Relaxed surfaces of ZrIrSi (Pnma)

Miller indices refer to the conventional cell with roughly a = 6.5 Å, b = 4.0 Å, c = 7.4 Å. A slab's termination, or an adsorbate's site, needn't be the most stable one. Unless it was free, the lattice is the bulk crystal's, which may come from another functional.

A (101) slab (12 Ir, 12 Si and 12 Zr atoms), relaxed in r2SCAN:
36
Lattice="3.9638 0 0 0 9.8885 0 0 0 28.1368" pbc="T T F"
Si 0.991 7.311 7.496
Zr 2.973 9.375 7.644
Zr 0.991 4.384 7.776
Ir 2.973 2.463 8.288
Si 0.991 1.237 8.503
Ir 2.973 6.685 8.699
Ir 0.991 8.747 9.503
Si 2.973 4.417 9.695
Ir 0.991 3.072 10.273
Zr 2.973 0.936 10.659
Zr 0.991 6.04 10.813
Si 2.973 8.041 10.795
Si 0.991 1.872 12.423
Zr 2.973 3.868 12.433
Zr 0.991 8.954 12.551
Ir 2.973 6.814 12.994
Ir 2.973 1.155 13.645
Si 0.991 5.517 13.591
Ir 0.991 3.204 14.492
Si 2.973 8.73 14.546
Ir 0.991 7.433 15.143
Zr 2.973 5.293 15.586
Zr 0.991 0.491 15.704
Si 2.973 2.487 15.714
Si 0.991 6.206 17.341
Zr 2.973 8.208 17.324
Zr 0.991 3.423 17.478
Ir 2.973 1.287 17.864
Si 0.991 9.83 18.442
Ir 2.973 5.5 18.634
Ir 0.991 7.563 19.438
Si 2.973 3.122 19.634
Ir 0.991 1.896 19.849
Zr 2.973 9.863 20.361
Zr 0.991 4.872 20.493
Si 2.973 6.936 20.641

A (210) slab (20 Ir, 20 Si and 20 Zr atoms), relaxed in r2SCAN:
60
Lattice="7.3946 0 0 0 10.2932 0 0 0 26.6749" pbc="T T F"
Si 0.865 0.361 7.497
Si 2.832 5.508 7.497
Zr 2.309 2.789 7.875
Zr 1.388 7.935 7.875
Ir 0.586 5.051 8.309
Ir 3.111 10.198 8.309
Ir 6.971 2.144 8.522
Ir 4.121 7.291 8.522
Zr 5.141 4.447 8.77
Zr 5.951 9.593 8.77
Si 4.614 1.695 8.941
Si 6.478 6.841 8.941
Si 0.807 3.455 10.081
Si 2.89 8.602 10.081
Zr 1.344 0.676 10.289
Zr 2.353 5.823 10.289
Ir 3.206 2.943 10.634
Ir 0.491 8.089 10.634
Ir 4.222 0.158 10.95
Ir 6.87 5.304 10.95
Zr 6.012 2.35 11.365
Zr 5.08 7.497 11.365
Si 4.581 4.717 11.599
Si 6.51 9.863 11.599
Si 2.849 1.377 12.543
Si 0.848 6.524 12.543
Zr 1.334 3.732 12.766
Zr 2.363 8.879 12.766
Ir 0.492 0.821 13.186
Ir 3.206 5.968 13.186
Ir 4.189 3.191 13.489
Ir 6.903 8.337 13.489
Zr 5.032 0.28 13.909
Zr 6.06 5.427 13.909
Si 6.547 2.635 14.132
Si 4.545 7.782 14.132
Si 2.813 4.442 15.076
Si 0.884 9.589 15.076
Zr 2.315 1.662 15.31
Zr 1.382 6.809 15.31
Ir 0.524 3.855 15.725
Ir 3.173 9.001 15.725
Ir 6.903 1.069 16.041
Ir 4.188 6.216 16.041
Zr 5.041 3.336 16.386
Zr 6.051 8.482 16.386
Si 4.505 0.557 16.594
Si 6.587 5.704 16.594
Si 0.917 2.317 17.734
Si 2.78 7.464 17.734
Zr 2.254 4.712 17.905
Zr 1.444 9.858 17.905
Ir 3.273 1.868 18.153
Ir 0.424 7.014 18.153
Ir 6.808 4.108 18.366
Ir 4.284 9.254 18.366
Zr 6.006 1.223 18.8
Zr 5.086 6.37 18.8
Si 4.562 3.651 19.178
Si 6.53 8.798 19.178

A (112) slab (20 Ir, 20 Si and 20 Zr atoms), relaxed in r2SCAN:
60
Lattice="7.6691 0 0 -3.5716 10.0368 0 0 0 26.3458" pbc="T T F"
Si -0.501 4.976 7.603
Si 2.374 2.365 7.673
Ir 0.857 6.994 7.829
Zr 4.506 4.092 7.95
Zr 2.907 9.147 7.965
Ir 1.589 0.227 8.208
Ir 4.495 1.309 8.353
Zr -0.392 2.31 8.458
Si 0.103 9.097 8.504
Si 3.077 6.419 8.606
Zr -1.97 7.208 8.573
Ir 1.613 4.378 8.706
Ir -1.08 4.754 10.024
Si 0.251 0.11 10.121
Si 5.147 2.791 10.218
Zr 2.438 1.894 10.418
Zr 0.877 6.865 10.406
Ir 3.726 7.876 10.596
Ir -1.153 9.014 10.72
Zr 5.218 0.032 10.893
Zr 3.653 4.988 10.968
Si 1.01 4.148 11.123
Ir -0.428 2.156 11.321
Si -1.837 6.747 11.295
Ir 4.526 2.414 12.509
Si 2.34 7.894 12.603
Si 3.08 0.43 12.667
Zr -1.172 4.553 12.912
Zr -3.16 9.655 12.874
Ir 1.72 5.58 13.08
Ir 4.426 6.751 13.266
Zr -0.351 7.778 13.434
Zr 1.637 2.677 13.472
Si 6.637 1.864 13.679
Si 3.807 4.437 13.743
Ir 1.62 9.917 13.837
Ir 2.477 0.138 15.025
Si 0.314 5.584 15.051
Si -2.533 8.183 15.223
Zr 2.493 7.344 15.377
Zr 4.5 2.262 15.453
Ir -0.37 3.317 15.626
Ir 2.42 4.455 15.75
Zr 7.28 0.401 15.928
Zr 5.269 5.466 15.94
Si 0.999 9.54 16.127
Si 1.798 2.185 16.225
Ir -0.443 7.577 16.322
Ir 4.533 7.953 17.64
Si 3.069 5.912 17.74
Si 6.044 3.234 17.842
Zr 0.447 5.123 17.773
Zr -1.13 10.021 17.888
Ir 5.223 0.985 17.992
Ir 0.46 2.068 18.138
Zr 3.239 3.184 18.381
Zr 1.641 8.239 18.396
Ir 5.29 5.337 18.516
Si -1.022 7.356 18.743
Si 3.772 9.966 18.673

A (100) slab (8 Ir, 8 Si and 8 Zr atoms), relaxed in r2SCAN with the first 9 atoms held:
24
Lattice="3.9638 0 0 0 7.3946 0 0 0 27.2497" pbc="T T F"
Ir 0.991 0.488 11.886
Si 2.973 6.527 12.342
Si 0.991 2.83 12.728
Ir 2.973 4.185 13.184
Zr 2.973 1.35 14.065
Zr 0.991 6.045 14.288
Ir 0.991 3.209 15.168
Si 2.973 4.565 15.624
Si 0.991 0.868 16.011
Zr 2.973 1.751 7.65
Zr 0.991 6.024 7.985
Ir 0.991 3.229 8.643
Si 2.973 4.479 9.082
Si 0.991 0.936 9.461
Ir 2.973 6.911 9.709
Zr 2.973 2.347 10.839
Zr 0.991 5.024 11.049
Ir 2.973 6.872 16.425
Zr 2.973 2.299 17.462
Zr 0.991 5.083 17.677
Ir 0.991 0.505 18.352
Si 2.973 6.687 18.938
Ir 2.973 4.056 19.344
Si 0.991 2.599 19.533

A (013) slab (20 Ir, 20 Si and 20 Zr atoms), relaxed in r2SCAN:
60
Lattice="6.5653 0 0 0 14.0031 0 0 0 24.2203" pbc="T T F"
Si 1.398 1.751 7.619
Si 1.885 8.753 7.619
Zr 3.093 6.234 7.654
Zr 0.19 13.235 7.654
Ir 1.067 4.194 8.016
Si 5.149 4.432 7.957
Ir 2.216 11.195 8.016
Si 4.699 11.434 7.957
Ir 5.635 2.081 8.185
Ir 4.213 9.083 8.185
Zr 6.412 6.824 8.364
Zr 3.436 13.826 8.364
Zr 3.178 2.973 9.437
Zr 0.105 9.975 9.437
Ir 0.997 0.845 9.939
Si 1.798 5.489 9.924
Ir 2.286 7.847 9.939
Si 1.485 12.49 9.924
Ir 4.261 5.603 10.134
Ir 5.586 12.605 10.134
Si 5.121 1.021 10.225
Si 4.726 8.022 10.225
Zr 6.389 3.567 10.416
Zr 3.458 10.568 10.416
Zr 0.05 6.635 11.688
Zr 3.232 13.636 11.688
Si 1.877 2.06 11.836
Si 1.406 9.062 11.836
Ir 2.265 4.437 12.032
Ir 1.018 11.438 12.032
Ir 4.3 2.296 12.189
Ir 5.548 9.297 12.189
Si 4.689 4.672 12.384
Si 5.159 11.674 12.384
Zr 6.515 0.097 12.533
Zr 3.333 7.099 12.533
Zr 0.176 3.166 13.805
Zr 3.107 10.167 13.805
Si 1.444 5.712 13.995
Si 1.839 12.713 13.995
Ir 2.304 1.129 14.086
Ir 0.979 8.131 14.086
Si 4.767 1.244 14.296
Ir 5.568 5.887 14.281
Si 5.081 8.245 14.296
Ir 4.28 12.888 14.281
Zr 3.387 3.759 14.783
Zr 6.461 10.76 14.783
Zr 3.13 6.909 15.857
Zr 0.153 13.911 15.857
Ir 0.93 4.651 16.035
Ir 2.353 11.653 16.035
Ir 5.498 2.539 16.204
Ir 4.35 9.54 16.204
Si 1.416 2.3 16.264
Si 1.867 9.302 16.264
Zr 3.472 0.498 16.566
Si 5.167 4.981 16.602
Zr 6.376 7.5 16.566
Si 4.681 11.982 16.602

A (201) slab (16 Ir, 16 Si and 16 Zr atoms), relaxed in r2SCAN:
48
Lattice="3.9638 0 0 0 16.1809 0 0 0 26.21" pbc="T T F"
Si 0.991 2.246 7.463
Ir 2.973 3.429 7.797
Zr 0.991 5.421 7.869
Zr 0.991 12.715 8.148
Ir 0.991 15.921 8.238
Si 0.991 8.298 8.47
Si 2.973 14.491 8.488
Zr 2.973 10.229 9.021
Ir 2.973 7.258 9.322
Zr 2.973 1.245 9.386
Si 2.973 4.826 9.703
Ir 0.991 3.405 9.865
Ir 2.973 12.904 10.474
Si 0.991 11.42 10.55
Zr 0.991 14.945 10.675
Ir 0.991 8.91 10.826
Zr 0.991 6.007 11.24
Si 0.991 1.588 11.481
Si 2.973 7.904 11.786
Zr 2.973 3.457 12.112
Ir 2.973 0.502 12.316
Zr 2.973 10.614 12.405
Si 2.973 14.183 12.542
Ir 0.991 12.717 12.681
Ir 2.973 6.128 13.529
Si 0.991 4.661 13.668
Zr 0.991 8.231 13.805
Ir 0.991 2.162 13.894
Zr 0.991 15.387 14.098
Si 0.991 10.941 14.424
Si 2.973 1.076 14.729
Zr 2.973 12.837 14.97
Ir 2.973 9.935 15.384
Zr 2.973 3.9 15.535
Ir 0.991 5.941 15.736
Si 2.973 7.424 15.66
Ir 2.973 15.439 16.345
Si 0.991 14.019 16.507
Zr 0.991 1.419 16.824
Ir 0.991 11.587 16.888
Zr 0.991 8.615 17.189
Si 0.991 4.353 17.722
Si 2.973 10.547 17.74
Ir 2.973 2.923 17.972
Zr 2.973 6.129 18.062
Zr 2.973 13.424 18.341
Ir 0.991 15.416 18.413
Si 2.973 0.418 18.747
